Relaxed crystal structures

CeW2CN2 (C2/m), relaxed in PBE:
{"group": "C2/m", "cell": {"a": 16.383, "b": 3.166, "c": 5.727, "beta": 104.3}, "sites": [["Ce", "4i", 0.4227, 0, 0.1947], ["W", "4i", 0.0999, 0, 0.3172], ["W", "4i", 0.2594, 0, 0.7283], ["N", "2a", 0, 0, 0], ["N", "2c", 0, 0, 0.5], ["N", "4i", 0.1821, 0, 0.0492], ["C", "4i", 0.3284, 0, 0.4648]]}
